Relaxed structures: P63/mmc Ti2AlC(0001) on F-43m SiC(111)A

4 cells of Ti2AlC(0001) on 4 of SiC(111)A, with [2-1-10] along [10-1]; the film is strained by +0.8% and +0.8% in the plane and −0.4% along its normal. The learned potential PET-MAD placed the film on the substrate, for up to three pairs of terminations. DFT then relaxed up to 6 Å on each side of the interface, with the rest of the substrate held and the rest of the film rigid, and the same atoms of each slab alone.

The interface (8 Al, 44 C, 36 Si and 16 Ti atoms), relaxed in r2SCAN+rVV10:
104
Lattice="6.1523 0 0 3.0762 5.3281 0 0 0 48" pbc="T T F"
Si 6.153 1.778 6.696
C 6.152 0.112 7.607
C 4.71 2.61 7.61
C 7.595 2.611 7.607
C 3.075 0.001 7.75
Si 3.076 3.552 7.96
Si 1.622 0.84 8.308
Si 4.528 0.838 8.308
Si 6.153 3.652 8.309
C 3.078 3.552 10.009
C 1.529 0.894 10.183
C 4.625 0.893 10.185
C 6.153 3.541 10.184
Si 3.077 1.789 10.749
Si 4.603 4.433 10.748
Si 7.703 4.432 10.749
Si 6.153 1.775 10.782
C 3.076 1.776 12.644
C 6.152 1.776 12.644
C 4.614 4.44 12.644
C 7.69 4.44 12.644
Si 0 0 13.272
Si 3.076 0 13.272
Si 1.538 2.664 13.272
Si 4.614 2.664 13.272
C 0 0 15.155
C 3.076 0 15.155
C 1.538 2.664 15.155
C 4.614 2.664 15.155
Si 1.538 0.888 15.783
Si 4.614 0.888 15.783
Si 3.076 3.552 15.783
Si 6.152 3.552 15.783
C 1.538 0.888 17.667
C 4.614 0.888 17.667
C 3.076 3.552 17.667
C 6.152 3.552 17.667
Si 3.076 1.776 18.295
Si 6.152 1.776 18.295
Si 4.614 4.44 18.295
Si 7.69 4.44 18.295
C 3.076 1.776 20.179
C 6.152 1.776 20.179
C 4.614 4.44 20.179
C 7.69 4.44 20.179
Si 0 0 20.807
Si 3.076 0 20.807
Si 1.538 2.664 20.807
Si 4.614 2.664 20.807
C 0 0 22.69
C 3.076 0 22.69
C 1.538 2.664 22.69
C 4.614 2.664 22.69
Si 1.534 0.886 23.314
Si 4.618 0.886 23.314
Si 3.076 3.557 23.314
Si 6.152 3.552 23.338
C 1.531 0.884 25.197
C 4.621 0.884 25.197
C 3.076 3.56 25.197
C 6.152 3.552 25.231
Si 3.076 1.776 25.752
Si 6.152 1.756 25.868
Si 4.597 4.45 25.868
Si 7.707 4.45 25.868
C 3.075 1.776 27.625
C 6.152 1.756 27.744
C 4.597 4.45 27.744
C 7.707 4.45 27.745
Si 4.622 2.669 28.11
Si 7.679 2.67 28.109
Si 6.152 5.316 28.109
Ti 6.152 1.785 29.942
Ti 4.621 4.436 29.942
Ti 7.68 4.435 29.94
Ti 3.075 1.776 30.013
C 6.15 3.551 31.135
C 1.536 0.887 31.152
C 4.613 0.888 31.153
C 3.075 3.552 31.153
Ti 4.62 2.668 32.294
Ti 7.68 2.669 32.294
Ti 6.151 5.318 32.294
Ti 9.225 5.327 32.266
Al 3.074 1.776 34.548
Al 6.15 1.776 34.548
Al 4.612 4.439 34.548
Al 7.688 4.439 34.548
Ti 4.612 2.663 36.79
Ti 7.689 2.663 36.79
Ti 6.151 5.327 36.79
Ti 9.227 5.327 36.79
C 1.536 0.887 37.93
C 4.613 0.887 37.93
C 3.075 3.551 37.93
C 6.151 3.551 37.93
Ti 3.075 1.775 39.087
Ti 6.151 1.775 39.087
Ti 4.612 4.439 39.087
Ti 7.689 4.439 39.087
Al 1.541 2.662 41.311
Al 4.617 2.662 41.311
Al 3.079 5.326 41.311
Al 6.155 5.326 41.311

The slab of F-43m SiC(111)A alone (36 C and 36 Si atoms), relaxed in r2SCAN+rVV10:
72
Lattice="6.1523 0 0 3.0762 5.3281 0 0 0 34.56" pbc="T T F"
Si 6.153 1.778 6.62
C 6.152 0.112 7.532
C 4.71 2.61 7.535
C 7.595 2.611 7.532
C 3.075 0.001 7.675
Si 3.076 3.552 7.885
Si 1.622 0.84 8.233
Si 4.528 0.838 8.233
Si 6.153 3.652 8.234
C 3.078 3.552 9.934
C 1.529 0.894 10.108
C 4.625 0.893 10.11
C 6.153 3.541 10.109
Si 3.077 1.789 10.674
Si 6.153 1.775 10.707
Si 4.603 4.433 10.673
Si 7.703 4.432 10.674
C 3.076 1.776 12.569
C 6.152 1.776 12.569
C 4.614 4.44 12.569
C 7.69 4.44 12.569
Si 0 0 13.197
Si 3.076 0 13.197
Si 1.538 2.664 13.197
Si 4.614 2.664 13.197
C 0 0 15.08
C 3.076 0 15.08
C 1.538 2.664 15.08
C 4.614 2.664 15.08
Si 1.538 0.888 15.708
Si 4.614 0.888 15.708
Si 3.076 3.552 15.708
Si 6.152 3.552 15.708
C 1.538 0.888 17.592
C 4.614 0.888 17.592
C 3.076 3.552 17.592
C 6.152 3.552 17.592
Si 3.076 1.776 18.22
Si 6.152 1.776 18.22
Si 4.614 4.44 18.22
Si 7.69 4.44 18.22
C 3.076 1.776 20.104
C 6.152 1.776 20.104
C 4.614 4.44 20.104
C 7.69 4.44 20.104
Si 0 0 20.732
Si 3.076 0 20.732
Si 1.538 2.664 20.732
Si 4.614 2.664 20.732
C 0 0 22.615
C 3.076 0 22.615
C 1.538 2.664 22.615
C 4.614 2.664 22.615
Si 1.537 0.887 23.237
Si 4.615 0.888 23.236
Si 3.076 3.553 23.236
Si 6.152 3.552 23.255
C 1.536 0.887 25.134
C 4.616 0.887 25.134
C 3.076 3.554 25.134
C 6.153 3.552 25.119
Si 3.076 1.776 25.691
Si 6.152 1.759 25.792
Si 4.599 4.448 25.792
Si 7.705 4.449 25.793
C 3.075 1.775 27.65
C 6.152 1.779 27.678
C 4.617 4.437 27.678
C 7.686 4.437 27.675
Si 4.661 2.691 27.93
Si 7.642 2.692 27.929
Si 6.153 5.272 27.929

The strained slab of P63/mmc Ti2AlC(0001) alone (8 Al, 8 C and 16 Ti atoms), relaxed in r2SCAN+rVV10:
32
Lattice="6.1523 0 0 3.0762 5.3281 0 0 0 25.6" pbc="T T F"
Ti 3.075 1.778 7.147
Ti 6.151 1.777 7.147
Ti 4.613 4.442 7.147
Ti 7.689 4.442 7.147
C 1.534 0.888 8.256
C 4.61 0.888 8.257
C 3.072 3.552 8.256
C 6.148 3.552 8.256
Ti 3.072 0 9.426
Ti 6.148 0 9.426
Ti 4.61 2.664 9.426
Ti 7.686 2.664 9.426
Al 3.072 1.776 11.685
Al 6.148 1.776 11.685
Al 4.61 4.44 11.685
Al 7.686 4.44 11.685
Ti 3.073 0 13.927
Ti 6.149 0 13.927
Ti 4.611 2.664 13.927
Ti 7.687 2.664 13.927
C 1.535 0.888 15.067
C 4.611 0.888 15.067
C 3.073 3.552 15.067
C 6.149 3.552 15.067
Ti 3.073 1.776 16.224
Ti 6.149 1.776 16.224
Ti 4.611 4.44 16.224
Ti 7.687 4.44 16.224
Al 1.539 2.663 18.448
Al 4.616 2.663 18.448
Al 3.078 5.327 18.448
Al 6.154 5.327 18.448

The interface (8 Al, 44 C, 36 Si and 16 Ti atoms), relaxed in r2SCAN+rVV10:
104
Lattice="6.1523 0 0 3.0762 5.3281 0 0 0 48" pbc="T T F"
C 0.022 0.015 6.79
C 3.051 0.016 6.795
C 1.537 2.641 6.797
Si 1.536 0.891 7.228
Si 4.613 0.68 7.31
Si 2.904 3.654 7.303
Si 6.324 3.655 7.306
C 1.538 0.887 9.209
C 4.614 0.91 9.206
C 3.096 3.541 9.205
C 6.133 3.54 9.206
Si 3.063 1.768 9.812
Si 6.165 1.768 9.812
Si 7.691 4.439 9.816
Si 4.614 4.454 9.812
C 3.076 1.776 11.701
C 6.152 1.776 11.701
C 4.614 4.44 11.701
C 7.69 4.44 11.701
Si 0 0 12.329
Si 3.076 0 12.329
Si 1.538 2.664 12.329
Si 4.614 2.664 12.329
C 0 0 14.213
C 3.076 0 14.213
C 1.538 2.664 14.213
C 4.614 2.664 14.213
Si 1.538 0.888 14.841
Si 4.614 0.888 14.841
Si 3.076 3.552 14.841
Si 6.152 3.552 14.841
C 1.538 0.888 16.724
C 4.614 0.888 16.724
C 3.076 3.552 16.724
C 6.152 3.552 16.724
Si 3.076 1.776 17.352
Si 6.152 1.776 17.352
Si 4.614 4.44 17.352
Si 7.69 4.44 17.352
C 3.076 1.776 19.236
C 6.152 1.776 19.236
C 4.614 4.44 19.236
C 7.69 4.44 19.236
Si 0 0 19.864
Si 3.076 0 19.864
Si 1.538 2.664 19.864
Si 4.614 2.664 19.864
C 0 0 21.748
C 3.076 0 21.748
C 1.538 2.664 21.748
C 4.614 2.664 21.748
Si 1.538 0.888 22.376
Si 4.614 0.888 22.376
Si 3.076 3.552 22.376
Si 6.152 3.552 22.376
C 6.153 3.552 24.233
C 1.543 0.89 24.273
C 4.61 0.89 24.273
C 3.076 3.547 24.273
Si 3.076 1.776 24.929
Si 6.152 1.795 24.875
Si 4.631 4.43 24.874
Si 7.675 4.431 24.875
C 6.153 1.801 26.745
C 4.636 4.428 26.745
C 7.669 4.428 26.746
C 3.076 1.776 26.863
Si 0.001 0 27.231
Si 4.632 2.674 27.484
Si 7.673 2.675 27.485
Si 6.153 5.308 27.484
C 0.001 0.001 28.98
Ti 6.147 1.736 29.913
Ti 3.074 1.775 29.911
Ti 4.577 4.455 29.913
Ti 7.719 4.456 29.91
C 1.553 0.896 31.124
C 4.593 0.896 31.124
C 3.072 3.529 31.124
C 6.151 3.551 31.138
Ti 4.612 2.663 32.242
Ti 7.688 2.662 32.24
Ti 6.149 5.327 32.24
Ti 9.224 5.326 32.274
Al 3.072 1.774 34.51
Al 6.148 1.774 34.51
Al 4.61 4.438 34.51
Al 7.686 4.438 34.51
Ti 4.611 2.661 36.752
Ti 7.687 2.661 36.752
Ti 6.149 5.325 36.752
Ti 9.225 5.325 36.752
C 1.535 0.885 37.892
C 4.611 0.885 37.892
C 3.072 3.549 37.892
C 6.149 3.549 37.892
Ti 3.072 1.774 39.049
Ti 6.149 1.774 39.049
Ti 4.611 4.438 39.049
Ti 7.687 4.438 39.049
Al 1.539 2.66 41.273
Al 4.615 2.66 41.273
Al 3.077 5.324 41.273
Al 6.153 5.324 41.273

The slab of F-43m SiC(111)A alone (36 C and 36 Si atoms), relaxed in r2SCAN+rVV10:
72
Lattice="6.1523 0 0 3.0762 5.3281 0 0 0 35.84" pbc="T T F"
C 0.022 0.015 6.99
C 3.051 0.016 6.995
C 1.537 2.641 6.997
Si 1.536 0.891 7.429
Si 4.613 0.68 7.51
Si 2.904 3.654 7.504
Si 6.324 3.655 7.507
C 1.538 0.887 9.409
C 4.614 0.91 9.406
C 3.096 3.541 9.405
C 6.133 3.54 9.406
Si 3.063 1.768 10.013
Si 6.165 1.768 10.013
Si 7.691 4.439 10.017
Si 4.614 4.454 10.013
C 3.076 1.776 11.902
C 6.152 1.776 11.902
C 4.614 4.44 11.902
C 7.69 4.44 11.902
Si 0 0 12.53
Si 3.076 0 12.53
Si 1.538 2.664 12.53
Si 4.614 2.664 12.53
C 0 0 14.413
C 3.076 0 14.413
C 1.538 2.664 14.413
C 4.614 2.664 14.413
Si 1.538 0.888 15.041
Si 4.614 0.888 15.041
Si 3.076 3.552 15.041
Si 6.152 3.552 15.041
C 1.538 0.888 16.925
C 4.614 0.888 16.925
C 3.076 3.552 16.925
C 6.152 3.552 16.925
Si 3.076 1.776 17.553
Si 6.152 1.776 17.553
Si 4.614 4.44 17.553
Si 7.69 4.44 17.553
C 3.076 1.776 19.437
C 6.152 1.776 19.437
C 4.614 4.44 19.437
C 7.69 4.44 19.437
Si 0 0 20.065
Si 3.076 0 20.065
Si 1.538 2.664 20.065
Si 4.614 2.664 20.065
C 0 0 21.948
C 3.076 0 21.948
C 1.538 2.664 21.948
C 4.614 2.664 21.948
Si 1.538 0.888 22.576
Si 4.614 0.888 22.576
Si 3.076 3.552 22.576
Si 6.152 3.552 22.576
C 1.538 0.889 24.448
C 4.614 0.868 24.475
C 3.061 3.562 24.474
C 6.168 3.562 24.474
Si 3.076 1.776 25.052
Si 6.152 1.776 25.053
Si 4.614 4.441 25.053
Si 7.691 4.438 25.213
C 3.093 1.786 26.907
C 6.137 1.785 26.907
C 4.614 4.423 26.908
Si 4.615 2.665 27.185
C 7.691 4.44 27.404
Si 0.171 0.1 27.745
Si 2.906 0.099 27.744
Si 1.538 2.467 27.742
C 1.539 0.889 28.82
